Relaxed structures: Pna21 LiB3O5(100) on R-3c Al2O3(01-12)

2 cells of LiB3O5(100) on 3 of Al2O3(01-12), with [001] along [01-1-1]; the film is strained by −1.0% and −2.8% in the plane and +2.0% along its normal. The learned potential PET-MAD placed the film on the substrate, for up to three pairs of terminations. DFT then relaxed up to 6 Å on each side of the interface, with the rest of the substrate held and the rest of the film rigid, and the same atoms of each slab alone.

The interface (60 Al, 60 B, 20 Li and 190 O atoms), relaxed in r2SCAN+rVV10:
330
Lattice="0 5.1145 0 -14.2472 0 0 0 0 53.76" pbc="T T F"
O -11.106 1.017 6.83
O -6.357 1.017 6.83
O -1.608 1.017 6.83
O -10.264 3.575 6.832
O -5.515 3.575 6.832
O -0.766 3.575 6.832
Al -9.633 0.123 7.239
Al -4.884 0.123 7.239
Al -0.135 0.123 7.239
Al -11.737 2.68 7.239
Al -6.988 2.68 7.239
Al -2.239 2.68 7.239
O -13.317 1.597 7.745
O -8.568 1.597 7.745
O -3.819 1.597 7.745
O -12.803 4.154 7.745
O -8.053 4.154 7.745
O -3.304 4.154 7.745
Al -11.89 0.474 8.52
Al -7.141 0.474 8.52
Al -2.392 0.474 8.52
Al -14.229 3.032 8.521
Al -9.48 3.032 8.521
Al -4.731 3.032 8.521
O -11.137 2.291 8.969
O -6.388 2.291 8.969
O -1.639 2.291 8.969
O -10.233 4.849 8.97
O -5.484 4.849 8.97
O -0.735 4.849 8.97
O -12.609 0.562 10.246
O -7.86 0.562 10.246
O -3.111 0.562 10.246
O -13.511 3.118 10.246
O -8.762 3.118 10.246
O -4.013 3.118 10.246
Al -11.872 2.348 10.632
Al -7.122 2.348 10.632
Al -2.373 2.348 10.632
Al -9.499 4.905 10.633
Al -4.75 4.905 10.633
Al -0.001 4.905 10.633
O -10.418 1.233 11.34
O -5.669 1.233 11.34
O -0.92 1.233 11.34
O -10.953 3.791 11.34
O -6.203 3.791 11.34
O -1.454 3.791 11.34
Al -11.873 0.119 12.048
Al -7.124 0.119 12.048
Al -2.374 0.119 12.048
Al -9.498 2.676 12.048
Al -4.749 2.676 12.048
Al 0 2.676 12.048
O -12.6 1.909 12.403
O -7.851 1.909 12.403
O -3.102 1.909 12.403
O -13.52 4.466 12.403
O -8.771 4.466 12.403
O -4.022 4.466 12.403
O -11.145 0.206 13.748
O -6.396 0.206 13.748
O -1.647 0.206 13.748
O -10.225 2.763 13.748
O -5.476 2.763 13.748
O -0.727 2.763 13.748
Al -11.873 1.996 14.104
Al -7.124 1.996 14.104
Al -2.374 1.996 14.104
Al -9.498 4.553 14.104
Al -4.749 4.553 14.104
Al 0 4.553 14.104
O -13.327 0.881 14.812
O -8.578 0.881 14.812
O -3.829 0.881 14.812
O -12.793 3.438 14.812
O -8.044 3.438 14.812
O -3.295 3.438 14.812
Al -9.498 2.323 15.52
Al -4.749 2.323 15.52
Al 0 2.323 15.52
Al -11.873 4.881 15.52
Al -7.124 4.881 15.52
Al -2.374 4.881 15.52
O -11.145 1.556 15.875
O -6.396 1.556 15.875
O -1.647 1.556 15.875
O -10.225 4.114 15.875
O -5.476 4.114 15.875
O -0.727 4.114 15.875
O -13.52 2.411 17.22
O -8.771 2.411 17.22
O -4.022 2.411 17.22
O -12.6 4.968 17.22
O -7.851 4.968 17.22
O -3.102 4.968 17.22
Al -11.873 1.643 17.575
Al -7.124 1.643 17.575
Al -2.374 1.643 17.575
Al -9.498 4.201 17.575
Al -4.749 4.201 17.575
Al 0 4.201 17.575
O -10.408 0.534 18.265
O -5.672 0.522 18.302
O -0.92 0.521 18.265
O -10.943 3.09 18.272
O -6.204 3.081 18.299
O -1.455 3.081 18.268
Al -14.233 1.957 18.964
Al -9.501 1.979 18.998
Al -4.758 1.97 19.02
Al -11.864 4.533 18.97
Al -7.112 4.527 19.015
Al -2.379 4.51 18.977
O -3.112 1.189 19.348
O -12.58 1.21 19.353
O -7.861 1.195 19.361
O -4.033 3.749 19.378
O -13.51 3.762 19.352
O -8.736 3.76 19.389
O -0.718 1.982 20.614
O -11.101 4.614 20.616
O -5.529 2.025 20.723
O -10.169 2.072 20.688
O -1.652 4.566 20.66
O -6.404 4.625 20.767
Al -2.365 1.214 21.043
Al -11.779 1.308 21.055
Al -7.211 1.267 21.06
Al -14.233 3.852 21.053
Al -9.459 3.852 21.11
Al -4.735 3.886 21.103
O -13.298 0.16 21.798
O -3.815 0.204 21.783
O -12.734 2.725 21.778
O -3.265 2.681 21.769
O -8.516 0.188 21.904
O -8.025 2.68 21.936
Al -14.244 1.66 22.303
Al -11.78 4.237 22.312
Al -4.72 1.689 22.409
Al -2.236 4.025 22.466
Al -7.054 4.079 22.571
Al -9.619 1.716 22.684
O -0.647 3.28 22.706
O -11.142 0.771 22.758
O -1.497 0.765 22.76
O -5.402 3.345 22.843
O -10.266 3.444 22.795
O -6.162 0.789 23.088
O -2.733 4.411 24.096
B -2.026 0.515 24.158
B -6.846 0.561 24.291
O -7.531 4.505 24.303
Li -9.689 4.64 24.304
O -9.285 1.582 24.47
O -2.942 1.6 24.505
Li -4.484 3.97 24.485
O -0.839 0.456 25.045
O -6.697 1.433 25.33
B -9.488 2.354 25.55
B -2.787 2.29 25.652
O -10.487 3.268 25.746
O -3.806 3.07 26.028
B -0.821 1.062 26.228
B -7.459 1.442 26.45
O -1.677 2.126 26.509
O -8.548 2.255 26.609
O -12.192 4.671 26.601
O -5.116 4.738 26.854
B -11.098 3.777 26.98
B -4.072 3.771 27.222
O -14.238 0.647 27.262
B -13.336 4.693 27.271
O -7.164 0.649 27.535
B -6.248 4.725 27.531
O -10.083 4.578 27.74
O -2.934 4.541 27.787
O -11.551 2.705 27.907
Li -1.411 3.325 28.068
Li -8.587 3.445 28.143
O -4.465 2.806 28.243
O -13.715 3.675 28.159
O -6.664 3.671 28.335
B -12.714 2.772 28.594
B -10.407 0.239 28.812
B -3.245 0.232 28.844
B -5.668 2.812 28.815
O -9.427 1.161 29.217
O -2.269 1.152 29.232
Li -0.325 0.817 29.405
O -11.547 0.164 29.534
O -4.417 0.199 29.524
Li -7.546 0.911 29.55
O -13.024 2.011 29.701
O -5.981 1.989 29.847
B -9.776 2.197 30.066
B -2.653 2.197 30.066
O -8.883 3.22 30.076
O -1.76 3.22 30.076
B -11.975 1.239 30.45
B -4.851 1.239 30.45
O -10.896 2.17 30.812
O -3.773 2.17 30.812
O -7.337 4.729 30.961
O -0.213 4.729 30.961
B -8.414 3.795 31.323
B -1.29 3.795 31.323
O -12.445 0.661 31.696
O -5.321 0.661 31.696
B -13.339 4.755 31.706
B -6.216 4.755 31.706
O -9.498 4.546 31.999
O -2.374 4.546 31.999
O -8.004 2.728 32.249
O -0.88 2.728 32.249
Li -11.082 3.445 32.311
Li -3.958 3.445 32.311
O -12.998 3.719 32.556
O -5.875 3.719 32.556
B -13.976 2.802 32.948
B -6.853 2.802 32.948
B -9.198 0.215 33.07
B -2.074 0.215 33.07
O -10.183 1.111 33.487
O -3.06 1.111 33.487
O -8.032 0.197 33.747
O -0.908 0.197 33.747
Li -12.097 0.914 33.708
Li -4.973 0.914 33.708
O -13.67 2.027 34.025
O -6.546 2.027 34.025
B -9.818 2.159 34.316
B -2.694 2.159 34.316
O -10.707 3.181 34.323
O -3.584 3.181 34.323
B -7.611 1.246 34.687
B -0.488 1.246 34.687
O -8.69 2.174 35.046
O -1.566 2.174 35.046
O -12.25 4.731 35.191
O -5.126 4.731 35.191
B -11.172 3.803 35.552
B -4.049 3.803 35.552
O -7.143 0.625 35.915
O -0.019 0.625 35.915
B -13.378 4.718 35.922
B -6.254 4.718 35.922
O -10.106 4.585 36.211
O -2.983 4.585 36.211
O -11.592 2.755 36.494
O -4.469 2.755 36.494
Li -8.534 3.467 36.529
Li -1.41 3.467 36.529
O -13.746 3.668 36.751
O -6.622 3.668 36.751
B -12.76 2.775 37.168
B -5.636 2.775 37.168
B -10.413 0.246 37.287
B -3.29 0.246 37.287
O -9.435 1.162 37.681
O -2.311 1.162 37.681
Li -7.518 0.887 37.925
Li -0.394 0.887 37.925
O -11.564 0.174 37.986
O -4.441 0.174 37.986
O -13.059 1.992 38.24
O -5.935 1.992 38.24
B -9.776 2.197 38.531
B -2.653 2.197 38.531
O -8.883 3.22 38.541
O -1.76 3.22 38.541
B -11.975 1.239 38.915
B -4.851 1.239 38.915
O -10.896 2.17 39.277
O -3.773 2.17 39.277
O -7.337 4.729 39.426
O -0.213 4.729 39.426
B -8.414 3.795 39.788
B -1.29 3.795 39.788
O -12.445 0.661 40.161
O -5.321 0.661 40.161
B -13.339 4.755 40.171
B -6.216 4.755 40.171
O -9.484 4.537 40.498
O -2.361 4.537 40.498
O -7.977 2.722 40.689
O -0.854 2.722 40.689
Li -11.057 3.422 40.758
Li -3.934 3.422 40.758
O -12.973 3.712 41.003
O -5.849 3.712 41.003
B -13.954 2.79 41.393
B -6.83 2.79 41.393
B -9.185 0.193 41.586
B -2.062 0.193 41.586
O -10.209 1.044 42.034
O -3.085 1.044 42.034
Li -12.139 0.774 42.116
Li -5.016 0.774 42.116
O -8.009 0.189 42.231
O -0.885 0.189 42.231
O -13.632 2.011 42.462
O -6.508 2.011 42.462
B -9.834 2.114 42.833
B -2.711 2.114 42.833
O -10.77 3.142 42.821
O -3.647 3.142 42.821
B -7.601 1.27 43.163
B -0.477 1.27 43.163
O -8.681 2.2 43.46
O -1.558 2.2 43.46
O -12.36 4.634 43.642
O -5.237 4.634 43.642
B -11.625 3.477 43.842
B -4.502 3.477 43.842
O -7.124 0.751 44.419
O 0 0.751 44.419
B -13.301 4.951 44.617
B -6.178 4.951 44.617
O -11.744 2.72 44.947
O -4.62 2.72 44.947
O -13.257 4.322 45.836
O -6.133 4.322 45.836
B -12.674 3.018 45.997
B -5.55 3.018 45.997
Li -13.867 0.715 46.83
Li -6.743 0.715 46.83
O -13 2.219 46.945
O -5.876 2.219 46.945

The strained slab of Pna21 LiB3O5(100) alone (60 B, 20 Li and 100 O atoms), relaxed in r2SCAN+rVV10:
180
Lattice="0 5.1145 0 -14.2472 0 0 0 0 38.4" pbc="T T F"
Li -9.906 3.18 7.294
Li -2.812 3.178 7.314
O -9.241 4.794 7.367
O -2.129 4.784 7.376
B -8.987 0.45 8.366
B -1.872 0.442 8.372
O -2.478 1.741 8.527
O -9.591 1.75 8.521
O -8.113 0.128 9.446
O -0.991 0.125 9.448
B -9.674 2.372 9.748
B -2.554 2.367 9.753
O -10.631 3.266 9.964
O -3.509 3.264 9.967
B -7.995 0.896 10.547
B -0.872 0.895 10.548
O -8.73 2.055 10.728
O -1.608 2.053 10.73
O -12.173 4.726 10.931
O -5.051 4.725 10.932
B -11.098 3.789 11.221
B -3.976 3.788 11.223
O -7.138 0.568 11.565
O -0.013 0.569 11.565
B -13.329 4.645 11.556
B -6.207 4.644 11.557
O -10.002 4.531 11.921
O -2.878 4.53 11.923
O -11.51 2.709 12.155
O -4.387 2.71 12.157
Li -8.516 3.291 12.259
Li -1.39 3.291 12.259
O -13.711 3.576 12.36
O -6.589 3.576 12.361
B -12.686 2.72 12.803
B -5.564 2.721 12.805
B -10.321 0.194 12.993
B -3.197 0.194 12.993
O -9.343 1.121 13.382
O -2.219 1.121 13.382
Li -7.433 0.839 13.64
Li -0.309 0.839 13.64
O -11.468 0.131 13.698
O -4.346 0.131 13.698
O -12.983 1.949 13.897
O -5.86 1.949 13.897
B -9.711 2.163 14.217
B -2.587 2.163 14.217
O -8.818 3.185 14.226
O -1.695 3.185 14.226
B -11.909 1.204 14.601
B -4.786 1.204 14.601
O -10.831 2.136 14.963
O -3.708 2.136 14.963
O -7.272 4.694 15.112
O -0.148 4.694 15.112
B -8.348 3.761 15.473
B -1.225 3.761 15.473
O -12.38 0.627 15.846
O -5.256 0.627 15.846
B -13.274 4.721 15.857
B -6.151 4.721 15.857
O -9.433 4.512 16.149
O -2.309 4.512 16.149
O -7.938 2.694 16.4
O -0.815 2.694 16.4
Li -11.017 3.41 16.462
Li -3.893 3.41 16.462
O -12.933 3.684 16.707
O -5.809 3.684 16.707
B -13.911 2.768 17.099
B -6.787 2.768 17.099
B -9.133 0.181 17.221
B -2.009 0.181 17.221
O -10.118 1.076 17.637
O -2.995 1.076 17.637
O -7.967 0.162 17.898
O -0.843 0.162 17.898
Li -12.031 0.88 17.859
Li -4.908 0.88 17.859
O -13.604 1.993 18.176
O -6.481 1.993 18.176
B -9.752 2.125 18.467
B -2.629 2.125 18.467
O -10.642 3.146 18.474
O -3.518 3.146 18.474
B -7.546 1.212 18.838
B -0.422 1.212 18.838
O -8.624 2.139 19.197
O -1.501 2.139 19.197
O -12.184 4.697 19.341
O -5.061 4.697 19.341
B -11.107 3.768 19.703
B -3.983 3.768 19.703
O -14.201 0.59 20.066
O -7.078 0.59 20.066
B -13.312 4.683 20.072
B -6.189 4.683 20.072
O -10.041 4.55 20.361
O -2.917 4.55 20.361
O -11.527 2.721 20.644
O -4.403 2.721 20.644
Li -8.469 3.433 20.68
Li -1.345 3.433 20.68
O -13.681 3.634 20.901
O -6.557 3.634 20.901
B -12.694 2.74 21.319
B -5.571 2.74 21.319
B -10.348 0.211 21.438
B -3.225 0.211 21.438
O -9.369 1.127 21.831
O -2.246 1.127 21.831
O -11.499 0.14 22.137
O -4.375 0.14 22.137
Li -7.453 0.852 22.076
Li -0.329 0.852 22.076
O -12.994 1.957 22.391
O -5.87 1.957 22.391
B -9.711 2.163 22.682
B -2.587 2.163 22.682
O -8.818 3.185 22.691
O -1.695 3.185 22.691
B -11.909 1.204 23.066
B -4.786 1.204 23.066
O -10.831 2.136 23.428
O -3.708 2.136 23.428
O -7.272 4.694 23.577
O -0.148 4.694 23.577
B -8.348 3.761 23.938
B -1.225 3.761 23.938
O -12.38 0.627 24.311
O -5.256 0.627 24.311
B -13.274 4.721 24.322
B -6.151 4.721 24.322
O -9.419 4.503 24.649
O -2.296 4.503 24.649
O -7.912 2.688 24.839
O -0.788 2.688 24.839
Li -10.992 3.387 24.909
Li -3.869 3.387 24.909
O -12.908 3.677 25.154
O -5.784 3.677 25.154
B -13.889 2.756 25.544
B -6.765 2.756 25.544
B -9.12 0.158 25.736
B -1.997 0.158 25.736
O -10.144 1.009 26.184
O -3.02 1.009 26.184
Li -12.074 0.739 26.266
Li -4.951 0.739 26.266
O -7.944 0.154 26.381
O -0.82 0.154 26.381
O -13.567 1.977 26.612
O -6.443 1.977 26.612
B -9.769 2.079 26.984
B -2.645 2.079 26.984
O -10.705 3.107 26.971
O -3.581 3.107 26.971
B -7.536 1.235 27.313
B -0.412 1.235 27.313
O -8.616 2.165 27.611
O -1.493 2.165 27.611
O -12.295 4.599 27.792
O -5.171 4.599 27.792
B -11.56 3.442 27.992
B -4.436 3.442 27.992
O -14.182 0.716 28.57
O -7.059 0.716 28.57
B -13.236 4.916 28.768
B -6.112 4.916 28.768
O -11.679 2.685 29.097
O -4.555 2.685 29.097
O -13.192 4.287 29.986
O -6.068 4.287 29.986
B -12.609 2.983 30.148
B -5.485 2.983 30.148
Li -13.802 0.68 30.98
Li -6.678 0.68 30.98
O -12.935 2.184 31.095
O -5.811 2.184 31.095

The interface (60 Al, 60 B, 20 Li and 190 O atoms), relaxed in r2SCAN+rVV10:
330
Lattice="0 5.1145 0 -14.2472 0 0 0 0 51.84" pbc="T T F"
O -11.106 1.017 6.803
O -6.357 1.017 6.803
O -1.608 1.017 6.803
O -10.264 3.575 6.805
O -5.515 3.575 6.805
O -0.766 3.575 6.805
Al -9.633 0.123 7.212
Al -4.884 0.123 7.212
Al -0.135 0.123 7.212
Al -11.737 2.68 7.212
Al -6.988 2.68 7.212
Al -2.239 2.68 7.212
O -13.317 1.597 7.718
O -8.568 1.597 7.718
O -3.819 1.597 7.718
O -12.803 4.154 7.718
O -8.053 4.154 7.718
O -3.304 4.154 7.718
Al -11.89 0.474 8.493
Al -7.141 0.474 8.493
Al -2.392 0.474 8.493
Al -14.229 3.032 8.494
Al -9.48 3.032 8.494
Al -4.731 3.032 8.494
O -11.137 2.291 8.943
O -6.388 2.291 8.943
O -1.639 2.291 8.943
O -10.233 4.849 8.943
O -5.484 4.849 8.943
O -0.735 4.849 8.943
O -12.609 0.562 10.219
O -7.86 0.562 10.219
O -3.111 0.562 10.219
O -13.511 3.118 10.22
O -8.762 3.118 10.22
O -4.013 3.118 10.22
Al -11.872 2.348 10.605
Al -7.122 2.348 10.605
Al -2.373 2.348 10.605
Al -9.499 4.905 10.606
Al -4.75 4.905 10.606
Al -0.001 4.905 10.606
O -10.418 1.233 11.313
O -5.669 1.233 11.313
O -0.92 1.233 11.313
O -10.953 3.791 11.313
O -6.203 3.791 11.313
O -1.454 3.791 11.313
Al -11.873 0.119 12.021
Al -7.124 0.119 12.021
Al -2.374 0.119 12.021
Al -9.498 2.676 12.021
Al -4.749 2.676 12.021
Al 0 2.676 12.021
O -12.6 1.909 12.376
O -7.851 1.909 12.376
O -3.102 1.909 12.376
O -13.52 4.466 12.376
O -8.771 4.466 12.376
O -4.022 4.466 12.376
O -11.145 0.206 13.722
O -6.396 0.206 13.722
O -1.647 0.206 13.722
O -10.225 2.763 13.722
O -5.476 2.763 13.722
O -0.727 2.763 13.722
Al -11.873 1.996 14.077
Al -7.124 1.996 14.077
Al -2.374 1.996 14.077
Al -9.498 4.553 14.077
Al -4.749 4.553 14.077
Al 0 4.553 14.077
O -13.327 0.881 14.785
O -8.578 0.881 14.785
O -3.829 0.881 14.785
O -12.793 3.438 14.785
O -8.044 3.438 14.785
O -3.295 3.438 14.785
Al -9.498 2.323 15.493
Al -4.749 2.323 15.493
Al 0 2.323 15.493
Al -11.873 4.881 15.493
Al -7.124 4.881 15.493
Al -2.374 4.881 15.493
O -11.145 1.556 15.848
O -6.396 1.556 15.848
O -1.647 1.556 15.848
O -10.225 4.114 15.848
O -5.476 4.114 15.848
O -0.727 4.114 15.848
O -13.52 2.411 17.194
O -8.771 2.411 17.194
O -4.022 2.411 17.194
O -12.6 4.968 17.194
O -7.851 4.968 17.194
O -3.102 4.968 17.194
Al -11.873 1.643 17.549
Al -7.124 1.643 17.549
Al -2.374 1.643 17.549
Al -9.498 4.201 17.549
Al -4.749 4.201 17.549
Al 0 4.201 17.549
O -10.415 0.53 18.234
O -0.921 0.526 18.237
O -10.948 3.092 18.245
O -1.457 3.085 18.248
O -5.67 0.52 18.255
O -6.202 3.08 18.264
Al -9.501 1.972 18.937
Al -4.745 1.963 18.968
Al 0.001 1.968 18.952
Al -11.875 4.535 18.957
Al -7.109 4.524 18.969
Al -2.375 4.52 18.969
O -12.595 1.213 19.335
O -7.86 1.198 19.315
O -3.113 1.193 19.337
O -8.745 3.763 19.346
O -4.028 3.746 19.366
O -13.519 3.77 19.352
O -10.198 2.035 20.601
O -5.503 1.972 20.64
O -0.723 1.975 20.603
O -11.114 4.631 20.614
O -1.662 4.605 20.647
O -6.397 4.621 20.701
Al -2.359 1.211 21.048
Al -11.838 1.314 21.043
Al -7.166 1.259 20.997
Al -9.466 3.881 21.05
Al -4.735 3.868 21.089
Al -0.023 3.905 21.067
O -13.266 0.197 21.829
O -8.51 0.202 21.816
O -3.778 0.16 21.834
O -3.273 2.649 21.83
O -8.015 2.679 21.832
O -12.753 2.75 21.808
Al -9.577 1.685 22.345
Al -4.788 1.657 22.334
Al -0.019 1.71 22.293
Al -11.724 4.242 22.362
Al -7.032 4.094 22.514
Al -2.352 4.061 22.599
O -5.458 3.289 22.713
O -0.742 3.299 22.653
O -10.236 3.355 22.675
O -11.054 0.803 22.79
O -1.469 0.775 22.827
O -6.154 0.73 23.044
O -7.545 4.475 24.23
B -1.557 0.346 24.284
O -2.609 4.508 24.348
B -6.504 0.449 24.461
O -0.255 4.883 24.626
B -8.694 4.34 25.046
B -13.51 0.509 25.093
O -1.842 1.493 25.18
O -6.975 1.55 25.226
O -9.335 3.213 25.213
O -5.37 4.94 25.179
Li -10.598 1.617 25.291
O -13.716 1.851 25.361
O -12.268 5.042 25.352
Li -3.613 0.612 25.49
O -9.041 0.455 25.684
B -0.781 2.05 25.827
B -8.07 1.428 26.032
B -5.625 4.024 26.158
B -12.465 4.191 26.428
O -4.588 3.126 26.487
O -11.602 3.14 26.65
Li -2.652 3.54 26.677
O -6.779 3.975 26.849
O -0.991 2.688 26.998
Li -9.689 3.311 27.069
O -13.551 4.334 27.203
O -8.173 2.059 27.258
B -4.861 2.106 27.404
O -11.102 1.109 27.541
O -3.921 1.123 27.466
B -12.002 2.108 27.504
B -7.123 2.927 27.812
B -14.15 3.183 27.877
O -13.173 2.127 28.171
O -5.971 2.079 28.164
O -2.406 4.712 28.338
O -9.56 4.667 28.409
B -3.48 0.523 28.721
B -10.613 0.507 28.753
O -7.544 3.596 29.061
O -0.456 3.6 29.143
B -8.409 4.647 29.109
B -1.309 4.656 29.124
O -11.695 4.872 29.427
O -4.551 4.861 29.394
Li -13.262 0.85 29.719
Li -6.138 0.85 29.719
O -10.184 1.567 29.657
O -3.06 1.567 29.657
O -8.055 0.576 29.964
O -0.931 0.576 29.964
B -9.033 1.493 30.356
B -1.909 1.493 30.356
B -11.378 4.08 30.478
B -4.254 4.08 30.478
O -12.363 3.184 30.895
O -5.24 3.184 30.895
Li -7.153 3.381 31.116
Li -0.029 3.381 31.116
O -10.212 4.098 31.155
O -3.088 4.098 31.155
O -8.726 2.268 31.433
O -1.603 2.268 31.433
O -12.887 1.114 31.731
O -5.764 1.114 31.731
B -11.998 2.136 31.724
B -4.874 2.136 31.724
B -9.791 3.049 32.095
B -2.668 3.049 32.095
O -10.87 2.122 32.454
O -3.746 2.122 32.454
O -7.306 4.678 32.599
O -0.182 4.678 32.599
B -13.352 0.493 32.96
B -6.229 0.493 32.96
O -9.323 3.671 33.323
O -2.199 3.671 33.323
B -8.434 4.692 33.329
B -1.31 4.692 33.329
O -12.286 4.825 33.619
O -5.163 4.825 33.619
Li -10.714 0.828 33.937
Li -3.59 0.828 33.937
O -13.772 1.54 33.902
O -6.649 1.54 33.902
O -8.802 0.627 34.158
O -1.679 0.627 34.158
B -7.816 1.52 34.576
B -0.692 1.52 34.576
B -12.593 4.049 34.695
B -5.47 4.049 34.695
O -11.615 3.133 35.088
O -4.491 3.133 35.088
Li -9.698 3.409 35.333
Li -2.574 3.409 35.333
O -13.744 4.121 35.394
O -6.621 4.121 35.394
O -8.115 2.304 35.648
O -0.992 2.304 35.648
O -11.063 1.075 35.949
O -3.94 1.075 35.949
B -11.956 2.098 35.939
B -4.833 2.098 35.939
B -14.155 3.057 36.323
B -7.031 3.057 36.323
O -13.076 2.125 36.685
O -5.953 2.125 36.685
O -9.517 4.681 36.834
O -2.393 4.681 36.834
B -10.594 0.5 37.195
B -3.47 0.5 37.195
O -7.501 3.634 37.569
O -0.378 3.634 37.569
B -8.396 4.655 37.579
B -1.272 4.655 37.579
O -11.678 4.863 37.871
O -4.554 4.863 37.871
O -10.184 1.567 38.122
O -3.06 1.567 38.122
Li -13.262 0.85 38.184
Li -6.138 0.85 38.184
O -8.055 0.576 38.429
O -0.931 0.576 38.429
B -9.033 1.493 38.821
B -1.909 1.493 38.821
B -11.378 4.08 38.943
B -4.254 4.08 38.943
O -12.363 3.184 39.359
O -5.24 3.184 39.359
Li -7.153 3.381 39.581
Li -0.029 3.381 39.581
O -10.212 4.098 39.62
O -3.088 4.098 39.62
O -8.726 2.268 39.898
O -1.603 2.268 39.898
O -12.911 1.116 40.189
O -5.788 1.116 40.189
B -12.014 2.136 40.192
B -4.89 2.136 40.192
B -9.802 3.042 40.55
B -2.678 3.042 40.55
O -10.888 2.133 40.927
O -3.764 2.133 40.927
O -7.306 4.692 41.107
O -0.183 4.692 41.107
B -13.401 0.573 41.439
B -6.278 0.573 41.439
O -9.32 3.616 41.79
O -2.196 3.616 41.79
B -8.442 4.649 41.831
B -1.319 4.649 41.831
O -12.307 5.064 42.211
O -5.184 5.064 42.211
O -13.907 1.661 42.278
O -6.783 1.661 42.278
Li -10.713 0.947 42.571
Li -3.59 0.947 42.571
O -8.823 0.548 42.701
O -1.7 0.548 42.701
B -7.889 1.506 43.02
B -0.765 1.506 43.02
B -12.545 4.447 43.39
B -5.422 4.447 43.39
Li -9.774 3.198 43.703
Li -2.651 3.198 43.703
O -13.84 4.216 43.836
O -6.717 4.216 43.836
O -8.1 2.334 44.112
O -0.976 2.334 44.112
O -11.517 3.877 44.078
O -4.393 3.877 44.078
O -10.841 1.666 44.272
O -3.718 1.666 44.272
B -14.025 2.978 44.403
B -6.902 2.978 44.403
B -11.763 2.532 44.534
B -4.639 2.532 44.534
O -13.048 2.301 45.042
O -5.924 2.301 45.042
